Relaxed structures from a DFT study of these cases:
- bis(ethylcyclopentadienyl)ruthenium adsorbed on a full inhibitor layer of ethanol (bound by EtOH + OH* → C2H5O* + H2O; 5.4 per nm²) on amorphous Al2O3 with 7.2 OH per nm²
- the reaction O-H* + Ru(EtCp)2 → O-Ru(EtCp)* + EtCpH (Ru(EtCp)2 = bis(ethylcyclopentadienyl)ruthenium) at a full inhibitor layer of ethanol (bound by EtOH + OH* → C2H5O* + H2O; 5.4 per nm²) on amorphous Al2O3 with 7.2 OH per nm²
- the reaction [C2H5O]* + Ru(EtCp)2 → EtCp* + [C2H5O]Ru(EtCp) (Ru(EtCp)2 = bis(ethylcyclopentadienyl)ruthenium) at a full inhibitor layer of ethanol (bound by EtOH + OH* → C2H5O* + H2O; 5.4 per nm²) on amorphous Al2O3 with 7.2 OH per nm²
- bis(ethylcyclopentadienyl)ruthenium adsorbed on a full inhibitor layer of ethanol (bound by EtOH + OH* → C2H5O* + H2O; 5.4 per nm²), less one molecule per cell, on amorphous Al2O3 with 7.2 OH per nm²
- the reaction [C2H5O]* + Ru(EtCp)2 → EtCp* + [C2H5O]Ru(EtCp) (Ru(EtCp)2 = bis(ethylcyclopentadienyl)ruthenium) at a full inhibitor layer of ethanol (bound by EtOH + OH* → C2H5O* + H2O; 5.4 per nm²), less one molecule per cell, on amorphous Al2O3 with 7.2 OH per nm²
- the reaction O-H* + Ru(EtCp)2 → O-Ru(EtCp)* + EtCpH (Ru(EtCp)2 = bis(ethylcyclopentadienyl)ruthenium) at a full inhibitor layer of ethanol (bound by EtOH + OH* → C2H5O* + H2O; 5.4 per nm²), less one molecule per cell, on amorphous Al2O3 with 7.2 OH per nm²

They can include metastable forms and reference structures, such as a clean host or a free molecule. Learned potentials proposed many of the starting structures, and made any amorphous part.

A slab (Al36C26H56O61Ru), relaxed in r2SCAN+rVV10 with the first 52 atoms held:
180
Lattice="10.3634 0 0 -0.0736 10.699 0 0 0 32.5" pbc="T T F"
H 0.559 4.656 6
H 9.607 0.713 6.199
H 5.632 10.403 6.731
O 0.467 5.129 6.829
O 9.748 10.666 6.761
H 9.216 6.821 7.071
O 5.081 10.394 7.52
H 5.85 3.325 7.611
H 1.074 0.032 7.696
O 8.667 6.339 7.703
O 9.895 2.857 7.856
O 7.309 9.059 7.923
O 7.394 1.112 8.008
O 5.21 2.731 8.013
O 2.407 3.369 8.13
Al 9.449 4.684 8.081
Al 1.776 5.05 8.104
O 2.843 6.349 8.106
Al 8.641 10.293 8.097
O 1.708 0.529 8.281
Al 1.059 2.227 8.485
Al 5.694 1.061 8.626
O 7.882 4.029 8.639
O 9.609 8.793 8.656
Al 8.473 2.212 8.85
Al 5.698 9.097 8.78
Al 8.071 7.672 8.858
O 3.776 9.044 9.201
Al 3.864 3.176 9.336
O 0.419 4.942 9.326
O 9.387 0.712 9.424
Al 3.141 7.388 9.432
O 4.031 1.361 9.509
O 6.329 7.542 9.528
Al 2.936 10.63 9.5
O 5.972 10.427 9.972
Al 6.879 4.149 10.114
O 0.801 2.328 10.245
O 5.134 4.168 10.174
Al 10.305 8.272 10.16
O 1.593 7.613 10.329
O 9.011 7.104 10.36
O 7.605 2.534 10.503
O 2.728 4.054 10.619
Al 0.226 0.58 10.739
O 4.096 6.629 10.674
Al 0.954 4.024 10.781
O 1.936 10.629 10.955
O 7.274 5.504 11.122
Al 5.875 6.843 11.183
O 9.971 9.604 11.252
Al 4.009 4.947 11.604
Al 5.876 10.117 11.641
Al 8.894 5.927 11.701
O 10.084 4.574 11.962
Al 8 1.816 12.097
Al 2.005 7.274 12.085
O 9.714 1.296 12.199
O 6.369 8.455 12.205
O 4.378 10.557 12.497
O 6.864 0.549 12.595
O 2.487 5.637 12.589
O 5.229 5.971 12.618
O 0.303 7.442 12.68
Al 2.546 10.413 12.683
O 4.5 3.584 12.759
Al 10.112 9.151 12.903
O 2.752 8.542 13.065
O 7.588 3.119 13.175
O 2.283 1.472 13.293
O 8.645 5.948 13.51
O 0.9 10.255 13.531
Al 0.357 1.241 13.72
Al 3.518 2.549 13.753
Al 6 3.346 13.799
Al 9.732 4.377 13.849
Al 7.09 8.526 13.891
Al 5.383 0.238 14.03
O 8.838 8.616 13.953
O 0.129 2.882 14.33
Al 2.28 5.393 14.322
Al 5.127 6.168 14.319
Al 9.969 7.073 14.449
O 5.05 1.913 14.475
O 0.591 5.54 14.593
O 6.493 7.15 14.784
O 6.629 9.992 14.817
O 2.879 3.799 14.896
O 6.017 4.73 14.923
O 3.49 6.598 14.884
Al 2.854 8.376 14.936
O 3.903 10.009 14.905
O 9.424 0.806 14.97
Al 7.634 5.637 15.063
O 0.987 8.082 15.198
O 8.638 4.193 15.367
Al 8.066 0.02 15.744
Al 9.208 2.52 15.7
O 8.841 6.783 15.877
H 3.944 10.061 15.879
H 0.76 8.585 15.989
H 2.625 2.159 16.137
O 7.535 1.707 16.205
C 2.48 3.245 16.198
H 1.415 3.409 16.323
O 3.06 8.644 16.691
H 4.893 1.369 16.883
H 4.368 3.726 17.123
O 8.304 9.727 17.11
O 10.032 2.476 17.247
H 6.561 3.147 17.285
C 3.299 3.846 17.305
C 9.177 6.706 17.257
C 6.853 2.097 17.399
H 3.083 4.909 17.411
H 9.894 5.896 17.405
H 4.693 6.59 17.4
H 2.207 6.883 17.368
H 9.642 7.648 17.552
H 5.934 0.172 17.687
C 5.645 1.227 17.661
C 2.863 7.704 17.711
H 7.415 5.558 17.758
H 7.232 7.326 17.899
H 9.541 0.43 18.119
H 0.41 4.218 18.067
C 7.914 6.49 18.059
H 7.555 2.034 18.238
H 3.041 3.35 18.245
C 9.992 3.456 18.242
H 9.035 3.998 18.231
C 4.184 7.135 18.199
C 9.102 10.099 18.217
H 10.001 9.462 18.261
H 2.871 0.514 18.464
H 4.84 7.946 18.517
H 5.196 1.477 18.626
H 2.342 8.183 18.552
H 4.039 6.455 19.045
H 8.131 6.401 19.126
C 2.882 0 19.414
C 8.321 9.933 19.508
H 7.458 10.605 19.532
C 10.215 2.868 19.622
H 7.951 8.91 19.597
H 4.896 9.909 19.554
H 0.836 2.402 19.689
H 9.46 2.111 19.853
C 3.912 9.993 19.983
H 0.792 0.285 20.155
H 4.431 3.437 20.27
C 1.701 10.566 20.304
H 10.155 3.651 20.384
H 8.942 10.146 20.383
H 6.151 8.485 21.005
C 4.202 2.926 21.194
C 3.493 9.412 21.224
Ru 3.407 0.892 21.334
C 2.123 9.779 21.417
H 2.067 3.484 21.557
H 6.129 1.901 21.699
C 2.95 2.957 21.883
H 4.047 7.469 21.853
C 5.102 2.117 21.953
C 5.794 8.71 22.011
C 4.288 8.509 22.112
H 6.062 9.745 22.235
H 1.515 9.496 22.265
H 6.324 8.055 22.704
H 0.47 1.253 22.775
C 4.402 1.652 23.109
C 3.064 2.166 23.072
H 3.956 8.648 23.145
H 0.341 2.967 23.162
C 0.589 1.988 23.574
H 4.807 1.018 23.884
C 2.013 1.957 24.117
H 10.229 1.769 24.361
H 2.202 1.001 24.612
H 2.123 2.728 24.89

A slab (Al36C26H56O61Ru), relaxed in r2SCAN+rVV10 with the first 52 atoms held:
180
Lattice="10.3634 0 0 -0.0736 10.699 0 0 0 32.5" pbc="T T F"
H 0.559 4.656 6
H 9.607 0.713 6.199
H 5.632 10.403 6.731
O 0.467 5.129 6.829
O 9.748 10.666 6.761
H 9.216 6.821 7.071
O 5.081 10.394 7.52
H 5.85 3.325 7.611
H 1.074 0.032 7.696
O 8.667 6.339 7.703
O 9.895 2.857 7.856
O 7.309 9.059 7.923
O 7.394 1.112 8.008
O 5.21 2.731 8.013
O 2.407 3.369 8.13
Al 9.449 4.684 8.081
Al 1.776 5.05 8.104
O 2.843 6.349 8.106
Al 8.641 10.293 8.097
O 1.708 0.529 8.281
Al 1.059 2.227 8.485
Al 5.694 1.061 8.626
O 7.882 4.029 8.639
O 9.609 8.793 8.656
Al 8.473 2.212 8.85
Al 5.698 9.097 8.78
Al 8.071 7.672 8.858
O 3.776 9.044 9.201
Al 3.864 3.176 9.336
O 0.419 4.942 9.326
O 9.387 0.712 9.424
Al 3.141 7.388 9.432
O 4.031 1.361 9.509
O 6.329 7.542 9.528
Al 2.936 10.63 9.5
O 5.972 10.427 9.972
Al 6.879 4.149 10.114
O 0.801 2.328 10.245
O 5.134 4.168 10.174
Al 10.305 8.272 10.16
O 1.593 7.613 10.329
O 9.011 7.104 10.36
O 7.605 2.534 10.503
O 2.728 4.054 10.619
Al 0.226 0.58 10.739
O 4.096 6.629 10.674
Al 0.954 4.024 10.781
O 1.936 10.629 10.955
O 7.274 5.504 11.122
Al 5.875 6.843 11.183
O 9.971 9.604 11.252
Al 4.009 4.947 11.604
Al 5.875 10.116 11.64
Al 8.895 5.925 11.701
O 10.086 4.571 11.962
Al 7.999 1.816 12.097
Al 2.004 7.277 12.082
O 9.714 1.299 12.197
O 6.369 8.454 12.205
O 4.377 10.56 12.491
O 6.863 0.548 12.596
O 2.491 5.644 12.588
O 5.229 5.972 12.621
O 0.302 7.442 12.678
Al 2.547 10.418 12.685
O 4.498 3.584 12.759
Al 10.111 9.151 12.904
O 2.748 8.545 13.062
O 7.583 3.118 13.173
O 2.282 1.475 13.295
O 8.645 5.942 13.507
O 0.897 10.258 13.533
Al 0.354 1.245 13.721
Al 3.516 2.552 13.757
Al 5.998 3.349 13.798
Al 9.735 4.369 13.851
Al 7.089 8.525 13.892
Al 5.382 0.243 14.024
O 8.837 8.61 13.953
O 0.139 2.882 14.343
Al 2.283 5.407 14.319
Al 5.13 6.172 14.322
Al 9.968 7.068 14.445
O 5.049 1.916 14.481
O 0.593 5.538 14.59
O 6.501 7.148 14.789
O 6.619 9.99 14.816
O 2.885 3.813 14.891
O 6.015 4.731 14.923
O 3.494 6.612 14.894
Al 2.847 8.386 14.931
O 3.889 10.024 14.89
O 9.41 0.814 14.958
Al 7.635 5.632 15.064
O 0.986 8.079 15.193
O 8.635 4.183 15.363
Al 8.067 0.007 15.734
Al 9.21 2.518 15.717
O 8.86 6.757 15.884
H 3.913 10.087 15.864
H 0.758 8.578 15.987
H 2.579 2.227 16.192
C 2.499 3.32 16.218
O 7.543 1.679 16.253
H 1.448 3.549 16.367
O 3.034 8.691 16.686
H 4.94 1.279 16.956
H 4.444 3.701 17.066
O 8.344 9.675 17.062
O 10.056 2.447 17.238
H 9.945 5.657 17.246
C 9.264 6.514 17.228
C 3.394 3.917 17.269
H 3.266 5.001 17.309
H 6.606 3.072 17.425
C 6.896 2.016 17.48
H 2.104 7.061 17.564
H 9.798 7.393 17.596
C 5.689 1.138 17.737
H 7.508 5.362 17.721
C 2.939 7.768 17.73
H 5.979 0.084 17.773
H 3.857 7.16 17.781
H 10.252 9.318 17.775
H 9.79 0.283 17.92
H 7.359 7.119 17.996
C 9.368 9.945 17.994
C 8.034 6.264 18.063
H 3.13 3.506 18.248
H 0.533 4.049 18.23
H 7.621 1.914 18.297
C 10.161 3.238 18.377
H 9.208 3.739 18.618
H 5.231 1.392 18.696
H 4.553 5.351 19.14
H 8.282 6.097 19.113
C 2.737 8.476 19.058
H 1.805 9.044 19.052
H 3.557 9.177 19.232
H 1.151 1.85 19.312
C 8.899 9.651 19.406
H 8.565 8.616 19.5
C 0.243 2.404 19.567
H 8.057 10.299 19.665
H 9.84 1.681 19.851
C 5.322 5.476 19.886
H 2.707 7.759 19.883
H 6.192 3.415 20.092
H 9.702 9.826 20.127
H 0.454 3.038 20.433
C 6.184 4.454 20.392
H 5.196 7.658 20.374
C 5.661 6.699 20.542
H 4.003 2.303 20.669
H 3.757 0.666 21.305
H 2.46 1.852 21.393
H 9.025 4.254 21.363
C 7.06 5.036 21.365
C 3.54 1.722 21.471
C 6.728 6.429 21.45
H 2.245 4.287 21.704
Ru 4.983 5.245 22.021
C 8.18 4.327 22.06
H 7.205 7.153 22.093
H 7.872 3.296 22.263
C 2.966 4.548 22.465
C 4.056 2.183 22.827
H 2.586 6.735 22.774
H 5.111 1.917 22.939
C 3.147 5.849 23.03
C 3.912 3.655 23.067
H 9.071 5.985 23.138
C 8.649 5 23.342
H 3.521 1.644 23.619
H 9.421 4.407 23.833
C 4.671 4.419 24.01
H 7.816 5.131 24.037
C 4.204 5.769 23.988
H 5.462 4.029 24.634
H 4.581 6.583 24.588

A slab (Al36C26H56O61Ru), relaxed in r2SCAN+rVV10 with the first 52 atoms held:
180
Lattice="10.3634 0 0 -0.0736 10.699 0 0 0 32.5" pbc="T T F"
H 0.559 4.656 6
H 9.607 0.713 6.199
H 5.632 10.403 6.731
O 0.467 5.129 6.829
O 9.748 10.666 6.761
H 9.216 6.821 7.071
O 5.081 10.394 7.52
H 5.85 3.325 7.611
H 1.074 0.032 7.696
O 8.667 6.339 7.703
O 9.895 2.857 7.856
O 7.309 9.059 7.923
O 7.394 1.112 8.008
O 5.21 2.731 8.013
O 2.407 3.369 8.13
Al 9.449 4.684 8.081
Al 1.776 5.05 8.104
O 2.843 6.349 8.106
Al 8.641 10.293 8.097
O 1.708 0.529 8.281
Al 1.059 2.227 8.485
Al 5.694 1.061 8.626
O 7.882 4.029 8.639
O 9.609 8.793 8.656
Al 8.473 2.212 8.85
Al 5.698 9.097 8.78
Al 8.071 7.672 8.858
O 3.776 9.044 9.201
Al 3.864 3.176 9.336
O 0.419 4.942 9.326
O 9.387 0.712 9.424
Al 3.141 7.388 9.432
O 4.031 1.361 9.509
O 6.329 7.542 9.528
Al 2.936 10.63 9.5
O 5.972 10.427 9.972
Al 6.879 4.149 10.114
O 0.801 2.328 10.245
O 5.134 4.168 10.174
Al 10.305 8.272 10.16
O 1.593 7.613 10.329
O 9.011 7.104 10.36
O 7.605 2.534 10.503
O 2.728 4.054 10.619
Al 0.226 0.58 10.739
O 4.096 6.629 10.674
Al 0.954 4.024 10.781
O 1.936 10.629 10.955
O 7.274 5.504 11.122
Al 5.875 6.843 11.183
O 9.971 9.604 11.252
Al 4.009 4.947 11.604
Al 5.877 10.116 11.641
Al 8.896 5.925 11.701
O 10.084 4.569 11.964
Al 8.003 1.817 12.096
Al 2.002 7.276 12.084
O 9.718 1.3 12.203
O 6.371 8.455 12.206
O 4.381 10.557 12.498
O 6.868 0.547 12.595
O 2.487 5.641 12.585
O 5.227 5.972 12.619
O 4.505 3.578 12.745
O 0.299 7.439 12.678
Al 2.548 10.414 12.683
Al 10.114 9.149 12.904
O 2.748 8.544 13.064
O 7.589 3.124 13.166
O 2.287 1.47 13.294
O 8.641 5.943 13.508
O 0.9 10.256 13.532
Al 0.364 1.247 13.727
Al 3.523 2.549 13.746
Al 6.002 3.351 13.787
Al 9.729 4.365 13.854
Al 7.091 8.524 13.893
Al 5.395 0.239 14.028
O 8.839 8.612 13.958
Al 2.274 5.401 14.316
Al 5.122 6.172 14.319
O 0.145 2.884 14.354
O 5.059 1.916 14.47
Al 9.961 7.068 14.452
O 0.585 5.54 14.592
O 6.492 7.149 14.785
O 6.641 9.993 14.821
O 2.884 3.811 14.869
O 6.01 4.73 14.915
O 3.485 6.607 14.887
Al 2.846 8.382 14.937
O 3.913 10.002 14.902
O 9.444 0.814 14.985
Al 7.627 5.628 15.056
O 0.978 8.081 15.198
O 8.623 4.178 15.362
Al 9.236 2.526 15.742
Al 8.024 10.695 15.744
O 8.838 6.759 15.887
H 3.951 10.064 15.875
H 0.737 8.605 15.972
H 2.568 2.207 16.143
C 2.529 3.302 16.202
O 7.583 1.665 16.272
H 1.494 3.562 16.407
O 3.037 8.661 16.695
H 4.914 1.194 16.78
H 4.519 3.635 16.938
O 8.386 9.669 17.075
C 3.487 3.833 17.228
C 9.211 6.533 17.243
O 10.119 2.585 17.256
H 6.488 3.028 17.335
H 9.813 5.622 17.292
C 6.81 1.985 17.43
H 3.364 4.91 17.353
H 4.768 6.738 17.442
H 2.263 6.856 17.356
H 5.955 0.017 17.628
C 5.626 1.062 17.596
H 9.817 7.376 17.584
C 2.859 7.715 17.712
H 7.348 5.565 17.757
H 9.701 0.373 17.994
H 7.37 7.331 17.99
C 7.959 6.418 18.083
H 10.151 9.401 18.119
C 9.255 10.046 18.126
H 3.288 3.35 18.186
C 4.199 7.227 18.237
H 7.452 1.917 18.314
H 8.864 3.825 18.343
H 1.924 1.18 18.511
H 5.11 1.277 18.534
C 9.728 3.154 18.473
H 0.858 4.732 18.504
H 2.285 8.165 18.536
H 4.794 8.073 18.587
H 3.821 10.106 18.972
C 0.49 3.927 19.144
H 8.203 6.248 19.134
H 4.08 6.522 19.066
H 9.395 2.364 19.17
H 1.33 3.273 19.382
C 2.142 0.695 19.452
H 5.051 3.442 19.512
C 8.565 9.911 19.47
H 7.698 10.576 19.523
H 8.209 8.89 19.623
C 3.107 10.451 19.702
H 0.137 4.371 20.08
H 9.249 10.165 20.283
H 5.565 9.128 20.387
C 4.806 3.128 20.515
C 1.397 0.853 20.66
H 0.541 1.496 20.796
Ru 3.456 1.472 21.039
H 6.387 1.609 20.964
H 3.012 4.37 20.999
C 3.014 10.011 21.06
C 5.519 2.165 21.287
C 3.732 3.629 21.311
H 3.503 7.974 21.353
C 5.345 9.08 21.455
C 1.902 10.697 21.646
C 3.848 8.953 21.713
H 5.887 8.226 21.867
H 5.735 9.993 21.908
C 4.885 2.076 22.562
C 3.774 2.981 22.587
H 1.563 10.581 22.666
H 0.991 2.868 22.808
H 1.45 4.57 22.816
H 3.655 8.967 22.79
H 5.188 1.44 23.382
C 1.468 3.649 23.403
C 2.892 3.248 23.766
H 0.87 3.818 24.299
H 2.878 2.356 24.399
H 3.349 4.043 24.37

A slab (Al36C12H38O61), relaxed in r2SCAN+rVV10 with the first 52 atoms held:
147
Lattice="10.3634 0 0 -0.0736 10.699 0 0 0 27.5" pbc="T T F"
H 0.559 4.656 6
H 9.607 0.713 6.199
H 5.632 10.403 6.731
O 0.467 5.129 6.829
O 9.748 10.666 6.761
H 9.216 6.821 7.071
O 5.081 10.394 7.52
H 5.85 3.325 7.611
H 1.074 0.032 7.696
O 8.667 6.339 7.703
O 9.895 2.857 7.856
O 7.309 9.059 7.923
O 7.394 1.112 8.008
O 5.21 2.731 8.013
O 2.407 3.369 8.13
Al 9.449 4.684 8.081
Al 1.776 5.05 8.104
O 2.843 6.349 8.106
Al 8.641 10.293 8.097
O 1.708 0.529 8.281
Al 1.059 2.227 8.485
Al 5.694 1.061 8.626
O 7.882 4.029 8.639
O 9.609 8.793 8.656
Al 8.473 2.212 8.85
Al 5.698 9.097 8.78
Al 8.071 7.672 8.858
O 3.776 9.044 9.201
Al 3.864 3.176 9.336
O 0.419 4.942 9.326
O 9.387 0.712 9.424
Al 3.141 7.388 9.432
O 4.031 1.361 9.509
O 6.329 7.542 9.528
Al 2.936 10.63 9.5
O 5.972 10.427 9.972
Al 6.879 4.149 10.114
O 0.801 2.328 10.245
O 5.134 4.168 10.174
Al 10.305 8.272 10.16
O 1.593 7.613 10.329
O 9.011 7.104 10.36
O 7.605 2.534 10.503
O 2.728 4.054 10.619
Al 0.226 0.58 10.739
O 4.096 6.629 10.674
Al 0.954 4.024 10.781
O 1.936 10.629 10.955
O 7.274 5.504 11.122
Al 5.875 6.843 11.183
O 9.971 9.604 11.252
Al 4.009 4.947 11.604
Al 5.878 10.114 11.639
Al 8.897 5.924 11.701
O 10.085 4.569 11.964
Al 8.001 1.815 12.096
Al 2.001 7.277 12.082
O 9.718 1.303 12.199
O 6.371 8.453 12.206
O 4.38 10.561 12.487
O 6.868 0.543 12.596
O 2.491 5.645 12.589
O 5.227 5.974 12.621
O 4.496 3.58 12.75
O 0.297 7.438 12.676
Al 2.549 10.419 12.684
Al 10.113 9.149 12.906
O 2.746 8.547 13.059
O 7.58 3.121 13.161
O 2.285 1.476 13.293
O 8.644 5.942 13.509
O 0.897 10.259 13.534
Al 0.36 1.25 13.723
Al 3.516 2.555 13.758
Al 5.996 3.354 13.784
Al 9.737 4.364 13.854
Al 7.09 8.525 13.893
Al 5.389 0.244 14.019
O 8.838 8.609 13.96
Al 2.281 5.41 14.32
Al 5.125 6.177 14.322
O 0.152 2.884 14.357
Al 9.961 7.063 14.45
O 5.056 1.919 14.472
O 0.59 5.539 14.59
O 6.501 7.148 14.79
O 6.627 9.99 14.821
O 2.896 3.824 14.887
O 6.011 4.732 14.914
O 3.49 6.621 14.894
Al 2.841 8.394 14.929
O 3.897 10.024 14.88
O 9.412 0.822 14.956
Al 7.631 5.625 15.056
O 0.978 8.077 15.191
O 8.619 4.169 15.351
Al 9.226 2.522 15.733
Al 8.01 10.696 15.734
O 8.856 6.734 15.9
H 3.909 10.096 15.853
H 0.739 8.606 15.962
O 7.57 1.656 16.293
H 2.646 2.282 16.254
C 2.596 3.377 16.256
H 1.563 3.634 16.481
O 3.018 8.723 16.678
H 4.894 1.259 16.826
H 4.611 3.756 16.898
O 8.414 9.669 17.054
O 10.138 2.571 17.22
C 3.592 3.978 17.211
H 9.865 5.54 17.247
C 9.271 6.461 17.237
H 3.477 5.062 17.258
H 6.543 3.016 17.429
H 2.314 6.933 17.444
C 6.828 1.959 17.476
H 5.896 0.019 17.626
C 5.609 1.074 17.628
H 4.834 6.983 17.575
H 9.898 7.287 17.58
H 9.913 0.311 17.775
H 7.414 5.502 17.783
C 2.861 7.842 17.752
H -0.052 9.318 17.803
C 9.452 9.997 17.954
C 8.045 6.34 18.113
H 7.464 7.262 18.064
H 3.431 3.578 18.213
H 7.479 1.83 18.345
C 4.21 7.458 18.337
C 9.806 2.945 18.522
H 9.01 3.708 18.536
H 2.249 8.318 18.533
H 5.115 1.281 18.58
H 4.735 8.352 18.681
H 1.04 4.386 18.803
H 9.415 2.082 19.087
H 8.32 6.141 19.151
H 4.104 6.77 19.18
H 1.445 2.727 19.276
C 0.652 3.477 19.271
C 8.983 9.868 19.391
H 8.665 8.846 19.607
H 8.13 10.528 19.569
H 9.782 10.14 20.084
H 0.392 3.708 20.308

A slab (Al36C12H38O61), relaxed in r2SCAN+rVV10 with the first 52 atoms held:
147
Lattice="10.3634 0 0 -0.0736 10.699 0 0 0 27.5" pbc="T T F"
H 0.559 4.656 6
H 9.607 0.713 6.199
H 5.632 10.403 6.731
O 0.467 5.129 6.829
O 9.748 10.666 6.761
H 9.216 6.821 7.071
O 5.081 10.394 7.52
H 5.85 3.325 7.611
H 1.074 0.032 7.696
O 8.667 6.339 7.703
O 9.895 2.857 7.856
O 7.309 9.059 7.923
O 7.394 1.112 8.008
O 5.21 2.731 8.013
O 2.407 3.369 8.13
Al 9.449 4.684 8.081
Al 1.776 5.05 8.104
O 2.843 6.349 8.106
Al 8.641 10.293 8.097
O 1.708 0.529 8.281
Al 1.059 2.227 8.485
Al 5.694 1.061 8.626
O 7.882 4.029 8.639
O 9.609 8.793 8.656
Al 8.473 2.212 8.85
Al 5.698 9.097 8.78
Al 8.071 7.672 8.858
O 3.776 9.044 9.201
Al 3.864 3.176 9.336
O 0.419 4.942 9.326
O 9.387 0.712 9.424
Al 3.141 7.388 9.432
O 4.031 1.361 9.509
O 6.329 7.542 9.528
Al 2.936 10.63 9.5
O 5.972 10.427 9.972
Al 6.879 4.149 10.114
O 0.801 2.328 10.245
O 5.134 4.168 10.174
Al 10.305 8.272 10.16
O 1.593 7.613 10.329
O 9.011 7.104 10.36
O 7.605 2.534 10.503
O 2.728 4.054 10.619
Al 0.226 0.58 10.739
O 4.096 6.629 10.674
Al 0.954 4.024 10.781
O 1.936 10.629 10.955
O 7.274 5.504 11.122
Al 5.875 6.843 11.183
O 9.971 9.604 11.252
Al 4.009 4.947 11.604
Al 5.877 10.113 11.638
Al 8.894 5.923 11.699
O 10.088 4.574 11.963
Al 7.998 1.816 12.098
Al 2.004 7.278 12.084
O 9.711 1.296 12.202
O 6.367 8.455 12.207
O 4.38 10.557 12.486
O 6.863 0.545 12.6
O 2.488 5.642 12.591
O 5.235 5.963 12.613
O 0.308 7.452 12.691
Al 2.547 10.42 12.694
O 4.489 3.58 12.758
Al 10.106 9.158 12.905
O 2.749 8.547 13.06
O 7.576 3.121 13.165
O 2.281 1.479 13.305
O 8.651 5.947 13.506
O 0.895 10.26 13.534
Al 0.347 1.241 13.732
Al 3.506 2.563 13.77
Al 5.992 3.354 13.788
Al 9.745 4.376 13.854
Al 7.089 8.536 13.895
Al 5.381 0.253 14.011
O 8.833 8.616 13.953
O 0.14 2.883 14.341
Al 2.286 5.419 14.328
Al 5.135 6.173 14.31
O 5.046 1.919 14.482
Al 9.972 7.077 14.452
O 0.593 5.539 14.598
O 6.502 7.152 14.78
O 6.599 9.995 14.829
O 2.913 3.837 14.916
O 6.018 4.734 14.915
O 3.511 6.622 14.87
Al 2.831 8.378 14.928
O 3.843 10.05 14.871
O 9.4 0.817 14.974
Al 7.637 5.636 15.05
O 0.993 8.076 15.202
O 8.636 4.191 15.361
Al 9.214 2.527 15.717
Al 8.045 0.027 15.754
H 3.725 10.265 15.808
O 8.849 6.766 15.887
H 0.907 8.268 16.147
O 7.533 1.716 16.222
C 2.662 3.399 16.297
H 3.181 2.442 16.413
H 1.592 3.221 16.403
O 2.926 8.567 16.705
H 4.997 8.348 16.804
H 5.613 1.968 16.905
H 4.266 4.583 17.124
O 8.317 9.7 17.091
C 6.634 2.214 17.215
O 10.104 2.463 17.213
H 6.712 3.306 17.205
H 2.676 5.367 17.203
C 9.219 6.525 17.24
C 3.199 4.409 17.28
H 9.871 5.649 17.281
C 4.104 8.379 17.452
H 9.77 7.393 17.611
H -0.047 9.398 17.552
H 7.413 5.439 17.706
H 9.8 0.31 17.89
C 9.437 9.952 17.922
H 7.327 7.201 17.991
H 4.068 7.409 17.972
H 4.394 10.459 17.983
C 7.967 6.319 18.063
H 0.521 4.12 18.158
C 10.22 3.259 18.348
H 3.048 4.031 18.293
C 4.284 9.486 18.475
H 6.828 0.572 18.591
C 6.924 1.658 18.59
H 9.25 3.692 18.645
H 7.938 1.909 18.903
H 8.207 6.134 19.111
H 5.179 9.319 19.08
H 3.414 9.542 19.133
H 1.381 2.011 19.218
H 6.219 2.071 19.316
H 8.887 8.486 19.419
C 9.164 9.539 19.355
C 0.43 2.464 19.51
H 10.12 1.656 19.802
H 8.346 10.125 19.779
H 10.053 9.698 19.971
H 0.599 3.105 20.378
